Relaxed surfaces of CdZn2I6 (Pc)

Miller indices refer to the conventional cell with roughly a = 8.1 Å, b = 26.8 Å, c = 8.0 Å, beta = 120.3°. A slab's termination, or an adsorbate's site, needn't be the most stable one. Unless it was free, the lattice is the bulk crystal's, which may come from another functional.

A (100) slab (8 Cd, 48 I and 16 Zn atoms), relaxed in r2SCAN+rVV10 with the first 26 atoms held:
72
Lattice="8.0645 0 0 0 26.7816 0 0 0 29.156" pbc="T T F"
I 1.839 6.721 11.712
I 5.871 20.061 11.712
Zn 2.599 0.385 12.849
Zn 6.631 26.396 12.849
I 2.683 2.862 13.644
Cd 7.992 3.361 13.627
Cd 3.96 23.421 13.627
I 6.715 23.919 13.644
Zn 1.539 7.134 14.264
I 6.75 13.257 14.268
I 2.718 13.524 14.268
Zn 5.571 19.648 14.264
I 0.826 9.609 14.68
I 4.858 17.172 14.68
I 6.613 1.231 14.892
I 2.581 25.55 14.892
I 3.943 6.618 15.111
I 7.975 20.163 15.111
I 7.836 5.574 15.393
I 3.803 21.208 15.393
Zn 4.703 12.962 15.868
Zn 0.671 13.82 15.868
I 4.616 10.502 16.74
I 0.584 16.28 16.74
Zn 2.028 10.161 16.936
Zn 6.06 16.62 16.936
I 2.45 13.269 7.177
I 6.482 13.513 7.177
I 4.44 9.472 7.803
I 0.407 17.31 7.803
I 7.562 6.607 7.981
I 3.529 20.175 7.981
Zn 5.026 6.976 8.054
Zn 0.993 19.806 8.054
I 3.439 5.13 8.279
I 7.471 21.652 8.279
Zn 0.409 12.979 8.787
Zn 4.442 13.803 8.787
I 0.32 10.509 9.625
I 4.353 16.273 9.625
Zn 5.816 10.167 9.942
Zn 1.784 16.615 9.942
Cd 7.319 6.356 10.788
Cd 3.287 20.426 10.788
I 4.55 12.259 10.882
I 0.518 14.522 10.882
I 0.567 0.084 11.221
I 4.599 26.698 11.221
I 6.347 3.831 11.409
I 2.315 22.951 11.409
I 5.59 8.338 11.808
I 1.558 18.443 11.808
Cd 3.195 6.229 17.786
Cd 7.227 20.553 17.786
I 2.406 3.541 17.982
I 0.825 12.265 17.957
I 4.857 14.516 17.957
I 6.438 23.241 17.982
I 4.963 0.235 18.366
I 0.93 26.546 18.366
I 1.408 8.225 18.606
I 5.44 18.557 18.606
I 5.24 6.071 19.704
I 1.208 20.711 19.704
Cd 4.485 3.282 19.921
Cd 0.453 23.5 19.921
Zn 7.012 0.223 20.053
Zn 2.98 26.558 20.053
I 7.1 2.651 20.915
I 3.068 24.131 20.915
I 3.007 1.664 21.82
I 7.039 25.118 21.82

A (010) slab (4 Cd, 24 I and 8 Zn atoms), relaxed in r2SCAN+rVV10 with the first 24 atoms held:
36
Lattice="8.0645 0 0 -4.1275 7.0743 0 0 0 41.0415" pbc="T T F"
I 3.708 5.138 12.704
Cd -0.775 2.693 13.506
I -0.184 5.42 13.748
I 1.839 1.745 13.851
Zn -2.589 6.267 14.264
I 5.597 1.711 15.492
I -3.302 5.851 16.739
Zn 5.965 3.595 17.291
I 0.489 3.792 17.632
I 4.69 2.597 19.365
Zn 0.576 4.663 20.092
I 2.623 6.263 20.387
I -1.41 6.263 20.654
Zn 4.608 4.663 20.95
I 0.658 2.597 21.677
I 4.521 3.792 23.41
Zn 1.932 3.595 23.75
I 0.731 5.851 24.302
I 1.564 1.711 25.55
Zn 1.444 6.267 26.778
I 5.871 1.745 27.191
I 3.848 5.42 27.293
Cd 3.258 2.693 27.536
I -0.324 5.138 28.338
I -0.67 3.765 7.159
I 3.271 5.192 8.348
Zn -2.212 5.259 8.313
I 2.59 0.211 9.799
Cd 3.816 6.94 10.521
I 6.263 2.032 10.983
I 2.231 2.032 30.059
Cd -0.217 6.94 30.521
I 6.622 0.211 31.243
I -0.761 5.192 32.693
Zn 1.82 5.259 32.728
I 3.362 3.765 33.883

A (100) slab (8 Cd, 48 I and 16 Zn atoms), relaxed in r2SCAN+rVV10 with the first 22 atoms held:
72
Lattice="8.0645 0 0 0 26.7816 0 0 0 28.624" pbc="T T F"
I 3.943 6.618 11.537
I 7.975 20.163 11.537
Zn 4.703 12.962 12.294
Zn 0.671 13.82 12.294
I 4.616 10.502 13.165
I 0.584 16.28 13.165
Zn 2.028 10.161 13.362
Zn 6.06 16.62 13.362
Cd 3.353 6.376 14.264
Cd 7.385 20.406 14.264
I 0.753 12.235 14.36
I 4.785 14.547 14.36
I 4.698 0.06 14.725
I 0.666 26.722 14.725
I 2.469 3.802 14.857
I 6.502 22.98 14.857
I 5.966 6.721 15.212
I 1.659 8.362 15.246
I 5.692 18.42 15.246
I 1.934 20.061 15.212
Zn 6.726 0.385 16.349
Zn 2.694 26.396 16.349
I 0.546 0.135 7.703
I 4.578 26.646 7.703
I 6.373 3.997 7.861
I 2.341 22.785 7.861
I 1.638 6.869 7.98
I 5.671 19.912 7.98
I 5.465 8.86 8.523
I 1.432 17.922 8.523
Cd 6.928 6.652 8.579
Cd 2.896 20.129 8.579
Zn 2.593 0.394 9.329
Zn 6.626 26.388 9.329
Cd 7.991 3.29 10.042
Cd 3.959 23.491 10.042
I 2.682 2.865 10.136
I 6.715 23.917 10.136
Zn 1.686 7.282 10.532
Zn 5.718 19.499 10.532
I 6.753 13.231 10.698
I 2.72 13.55 10.698
I 0.842 9.674 11.103
I 4.875 17.107 11.103
I 6.577 1.242 11.357
I 2.544 25.54 11.357
I 7.797 5.73 11.569
I 3.765 21.052 11.569
I 6.747 2.895 17.118
I 2.715 23.887 17.118
Cd 3.993 3.374 17.19
Cd 8.025 23.408 17.19
I 6.969 13.275 17.708
I 2.937 13.506 17.708
Zn 5.567 7.013 17.791
I 4.686 9.653 17.795
I 0.654 17.129 17.795
Zn 1.535 19.769 17.791
I 2.676 1.188 18.416
I 6.709 25.593 18.416
I 3.407 5.759 18.566
I 7.44 21.022 18.566
I 7.548 6.715 19.272
Zn 6.349 10.821 19.263
Zn 2.316 15.96 19.263
I 3.516 20.067 19.272
Zn 0.991 12.843 19.366
Zn 5.023 13.939 19.366
I 0.759 10.323 19.808
I 4.791 16.458 19.808
I 5.166 12.162 21.237
I 1.133 14.619 21.237

A (10-1) slab (8 Cd, 48 I and 16 Zn atoms), relaxed in r2SCAN+rVV10 with the first 22 atoms held:
72
Lattice="8.1903 0 0 0 26.7816 0 0 0 28.9452" pbc="T T F"
Cd 7.506 6.376 12.63
Zn 3.505 7.134 12.865
I 4.572 25.55 13.448
I 0.392 0.06 13.56
I 0.12 14.547 13.819
I 4.102 13.524 13.881
I 3.546 2.862 14.165
I 1.342 18.42 14.156
I 7.193 10.502 14.275
I 5.621 21.208 14.252
I 1.451 6.721 14.41
Zn 2.817 0.385 14.493
I 5.448 6.618 14.514
Zn 6.485 12.962 14.79
I 1.415 22.98 15.051
Cd 4.175 23.421 15.277
Zn 8.091 16.62 15.423
I 5.537 17.172 15.522
Cd 1.348 20.406 16.113
Zn 5.537 19.648 16.347
I 2.424 26.722 17.042
I 6.134 13.257 17.364
I 5.149 18.41 7.385
I 1.092 21.575 7.394
I 5.305 23.18 8.252
I 1.304 17.264 8.775
Cd 7.998 23.638 9.046
Cd 5.444 20.573 9.08
Zn 1.178 19.816 9.3
I 7.446 26.465 9.3
Zn 3.778 17.51 9.5
I 2.243 13.507 9.999
I 3.079 1.138 10.242
I 6.432 12.328 10.494
I 7.336 8.287 10.629
I 3.55 5.669 10.697
I 3.312 19.99 10.925
I 7.469 20.332 11.002
I 1.828 23.81 10.978
I 5.356 16.315 11.074
Zn 1.165 26.372 11.1
Zn 4.37 13.762 11.267
I 7.662 3.748 11.605
Cd 2.245 3.4 11.742
Zn 6.042 10.196 11.936
I 3.488 9.649 12.136
I 6.624 1.216 17.03
I 2.163 12.312 17.287
I 3.451 8.368 17.603
I 5.613 23.929 17.616
I 1.071 16.307 17.727
I 7.747 5.645 17.786
I 3.486 20.06 17.903
I 7.486 20.18 17.998
Zn 4.801 26.363 18.008
Zn 0.273 13.89 18.259
I 3.515 3.874 18.596
Cd 6.269 3.453 18.751
Zn 2.018 10.188 18.83
I 7.669 9.647 19.048
Cd 3.509 6.468 19.637
Zn 7.694 7.185 19.904
I 0.522 25.213 20.387
I 4.323 15.094 20.545
I 4.572 0.004 20.596
Zn 7.14 0.294 20.575
Zn 2.739 13.232 20.658
I 0.188 13.59 20.866
I 7.719 2.757 21.072
I 3.315 10.736 21.054
I 5.643 6.739 21.448
I 1.473 6.735 21.547

A (11-1) slab (8 Cd, 48 I and 16 Zn atoms), relaxed in r2SCAN+rVV10 with the first 26 atoms held:
72
Lattice="8.1903 0 0 4.0641 27.6726 0 0 0 27.1023" pbc="T T F"
I 5.578 6.249 11.22
I 7.61 20.036 11.233
I 1.384 6.176 11.347
I 3.416 20.162 11.308
I 7.672 2.453 11.954
I 5.161 16.343 12.054
I 8.582 27.261 12.073
I 4.572 25.983 12.291
I 2.07 13.318 12.433
I 6.278 12.313 12.631
Zn 6.943 0.138 12.895
Zn 4.453 14.091 13.171
I 7.501 8.649 13.931
I 5.621 21.983 14.161
I 9.605 23.899 14.489
Cd 4.175 24.383 14.596
I 3.589 5.976 14.726
Zn 6.059 10.71 14.705
I 9.533 19.261 14.77
I 3.505 10.201 14.939
I 2.54 1.571 15.042
I 8.31 15.428 15.42
I 6.55 0.349 15.474
I 4.102 14.454 15.737
I 7.573 4.462 15.946
I 5.537 18.397 16.406
I 3.204 6.846 7.437
I 9.479 20.564 7.472
I 7.622 4.279 7.879
I 5.441 17.522 7.947
I 5.416 22.195 7.931
I 7.443 25.715 8.052
Cd 8.07 22.855 8.544
I 7.697 8.626 8.553
I 8.5 12.491 8.628
I 11.267 27.382 8.581
I 4.484 13.623 8.877
I 3.611 2.482 9.206
Zn 1.982 8.394 9.158
Cd 5.468 19.841 9.435
Cd 6.419 2.24 9.467
I 9.716 16.706 9.54
Zn 7.567 6.23 9.577
Cd 3.5 5.19 9.686
Zn 4.07 16.063 9.681
Zn 9.673 19.304 9.775
Zn 9.315 26.101 9.819
Zn 2.405 12.445 9.968
I 10.019 23.656 10.397
I 3.46 9.948 10.464
Cd 9.581 21.676 16.173
Cd 2.132 4.113 16.254
Cd 7.54 7.238 16.332
Zn 3.528 8.035 16.376
Zn 8.077 17.855 16.419
Zn 0.761 0.233 16.452
Zn 5.565 21.009 16.592
Zn 6.449 14.101 16.741
I 5.637 25.457 16.72
I 7.248 11.619 16.834
I 1.489 7.954 18.001
I 3.522 21.81 18
I 5.481 7.922 18.1
I 7.535 21.85 18.08
I 3.657 4.04 18.625
I 9.354 17.896 18.719
Zn 3.09 1.537 18.817
I 0.522 1.28 18.86
Zn 8.852 15.372 18.948
I 8.726 27.36 19.097
I 6.305 15.016 19.198
I 2.262 13.553 19.292

A (110) slab (8 Cd, 48 I and 16 Zn atoms), relaxed in r2SCAN+rVV10 with the first 24 atoms held:
72
Lattice="8.0645 0 0 -4.1275 27.7002 0 0 0 27.1585" pbc="T T F"
I 3.848 20.879 11.337
I 1.839 6.943 11.457
I 5.597 8.521 11.908
I 4.521 16.708 11.919
I -0.324 21.817 11.876
I 4.69 12.493 12.041
Zn 1.932 16.987 12.196
I 2.683 2.72 12.339
Cd -0.072 3.206 12.45
I -1.547 26.143 12.5
I 0.658 14.728 12.631
I 6.613 0.824 13.129
Zn 1.539 6.691 14.03
Cd 3.258 20.417 14.035
I 1.564 18.246 14.477
I -0.229 4.895 14.723
I 3.943 5.976 14.717
I -2.193 19.841 14.864
I 0.826 8.978 15.064
I 2.374 22.754 15.266
I -1.314 12.61 15.597
I 2.718 12.869 15.666
I -3.462 26.405 16.094
I 0.57 26.521 16.125
I 3.499 6.315 7.766
I -0.436 7.764 7.806
I -2.717 19.437 7.857
Zn 5.097 8.157 7.962
I 1.492 21.589 7.969
I 4.572 10.65 8.304
Cd -1.292 21.59 8.404
I -1.839 24.314 8.53
I 2.6 14.416 8.749
I -1.445 14.681 8.8
I 4.596 0.438 9.235
I 0.572 0.649 9.278
Zn 0.542 13.753 10.218
I 0.695 18.088 10.194
I 6.346 4.227 10.431
I 0.443 11.135 10.385
Zn 4.588 14.572 10.442
Zn 1.493 20.566 10.367
Cd -0.746 6.83 10.455
Zn 5.94 10.75 10.554
Zn 2.517 27.485 10.742
Cd -0.13 24.44 10.766
Zn 2.601 0.528 10.936
I 2.614 24.885 10.909
I 2.418 2.296 16.579
I 4.62 16.364 16.603
Zn 4.652 11.797 17.045
Cd 3.094 4.943 17.2
I 4.523 9.226 17.338
Zn 0.727 12.709 17.317
Zn -2.545 18.87 17.288
Zn 1.907 8.869 17.424
Cd 3.899 22.57 17.632
Zn -1.448 25.736 17.634
Zn 2.61 26.388 17.779
Zn -1.951 14.822 17.891
I -1.426 23.145 17.887
I 3.376 19.92 18.378
I 1.176 6.6 18.458
I 0.524 15.047 18.465
Cd 4.178 1.608 18.671
I -0.528 18.85 18.742
I 0.795 10.716 18.956
I 6.882 0.943 19.066
I 4.898 13.031 19.349
I 4.719 4.367 19.422
I 2.549 24.361 19.383
I -1.336 27.106 19.866

A (12-1) slab (8 Cd, 48 I and 16 Zn atoms), relaxed in r2SCAN+rVV10 with the first 34 atoms held:
72
Lattice="8.1903 0 0 -0.0622 30.1883 0 0 0 29.3707" pbc="T T F"
I 1.342 18.97 11.818
I 5.578 25.46 12.378
Cd 1.348 21.635 12.638
I 7.672 1.958 12.826
Zn 5.537 21.071 13.195
I 0.12 15.379 13.307
I 7.501 8.439 13.37
I 5.537 18.494 13.605
I 4.456 29.381 13.582
Zn 6.059 10.621 13.663
I 4.102 14.5 13.833
Zn 8.091 17.958 13.773
I 3.505 10.177 14.006
I 0.445 28.184 14.079
Zn 6.881 30.1 14.26
I 3.483 22.15 14.376
I 7.48 22.289 14.421
I 3.589 6.011 14.741
Zn 6.485 14.42 14.899
I 7.193 12.001 15.578
Zn 3.505 8.362 15.88
I 2.54 1.787 16.033
Cd 7.506 7.581 16.022
I 1.035 18.734 16.001
I 7.573 4.808 16.268
I 6.55 0.693 16.727
Cd 2.143 4.52 16.672
I 5.479 26.643 16.687
Cd 0.048 27.139 16.684
I 1.494 24.702 16.796
I 6.134 15.87 17.046
I 1.451 8.708 17.442
I 5.448 8.666 17.582
Zn 0.326 16.789 17.593
I 3.129 5.295 7.432
I 7.63 7.274 8.257
I 7.468 2.888 8.424
Zn 1.958 7.144 8.944
Zn 7.438 5.134 9.729
I 3.347 8.961 9.839
Cd 3.477 4.093 9.906
I 2.956 27.082 9.931
I 3.53 1.348 10.126
I 6.934 28.744 10.065
I 2.192 13.207 10.205
I 1.075 23.353 10.448
Cd 6.344 1.252 10.463
I 5.172 21.692 10.639
Cd 3.658 24.269 10.827
I 1.349 5.372 11.347
I 6.347 11.845 11.347
I 5.497 5.292 11.427
Zn 4.911 27.834 11.484
Zn 4.134 13.086 11.667
Zn 0.761 0.786 17.708
I 2.328 15.072 17.803
I 5.497 22.204 17.931
I 1.52 28.661 18.513
Cd 5.542 24.836 18.842
I 3.634 5.023 19.002
Zn 2.695 17.174 19.273
Zn 1.516 24.277 19.39
I 4.679 18.594 19.596
Zn 3.078 2.612 19.741
I 1.604 21.67 19.67
I 0.514 2.366 19.812
I 0.345 17.733 20.09
Zn 4.168 21.41 20.085
I 4.674 0.894 20.417
I 7.666 25.352 20.586
I 3.467 25.496 20.601
I 5.327 21.768 22.232

A (120) slab (8 Cd, 48 I and 16 Zn atoms), relaxed in r2SCAN+rVV10 with the first 26 atoms held:
72
Lattice="8.0645 0 0 -0.1904 30.2892 0 0 0 26.8575" pbc="T T F"
Zn 1.253 26.909 11.511
Zn 1.348 12.54 11.921
I 0.475 4.294 12.129
I 4.331 22.775 12.126
I 4.508 4.4 12.185
I 7.645 10.633 12.19
I 3.753 11.688 12.429
I 0.468 20.685 12.373
Zn 1.742 22.984 12.459
I 3.657 26.969 12.501
Cd 7.897 0.254 12.71
I 2.588 0.686 12.958
I 7.55 27.761 13.238
Zn 2.504 3.248 13.412
I 0.635 14.534 13.445
Zn 6.536 3.929 13.772
I 2.279 7.647 14.049
Cd 3.162 10.2 14.727
I 6.518 1.546 14.823
I 6.56 17.952 14.785
I 2.528 18.188 14.909
I 1.374 23.695 14.966
Cd 3.067 25.91 15.026
I 6.62 5.748 15.632
Zn 1.837 13.969 15.697
I 2.486 3.723 15.973
I 5.522 15.945 7.496
I 5.613 11.361 8.127
I 2.425 4.829 8.443
I 2.386 21.3 8.476
I 1.979 9.233 8.601
I 6.46 21.414 8.573
I 5.142 26.378 8.738
Zn 1.069 6.812 8.843
Cd 6.571 13.816 9.07
I 1.295 13.463 9.434
I 1.305 28.428 9.387
I 6.638 7.054 9.457
Cd 7.436 9.79 9.532
Cd 6.575 28.38 9.682
I 0.418 17.638 9.775
Zn 0.389 20.263 9.809
Zn 5.938 17.031 9.872
Zn 4.4 21.097 10.134
I 6.218 0.689 10.496
I 0.508 24.515 10.758
I 4.364 18.676 11.13
I 5.461 14.921 11.409
I 4.443 14.347 15.696
Cd 3.854 6.151 15.848
I 5.769 10.156 15.811
I 5.693 25.248 15.754
Zn 4.489 16.904 16.034
I 1.445 11.51 16.493
Zn 0.513 17.686 16.47
I 1.914 27.941 16.549
I 4.359 21.564 17.116
I 0.655 15.375 17.611
Zn 5.887 19.702 17.795
Zn 5.764 8.645 17.906
I 6.196 28.863 17.889
Zn 5.576 23.894 18
I 0.34 19.706 18.138
I 3.536 7.488 18.33
I 4.698 17.534 18.581
Cd 3.768 27.586 18.625
I 5.723 2.903 18.877
Zn 5.171 0.534 19.061
I 7.798 23.556 19.062
I 7.767 8.575 19.295
I 3.707 24.972 19.53
I 3.076 29.715 20.407
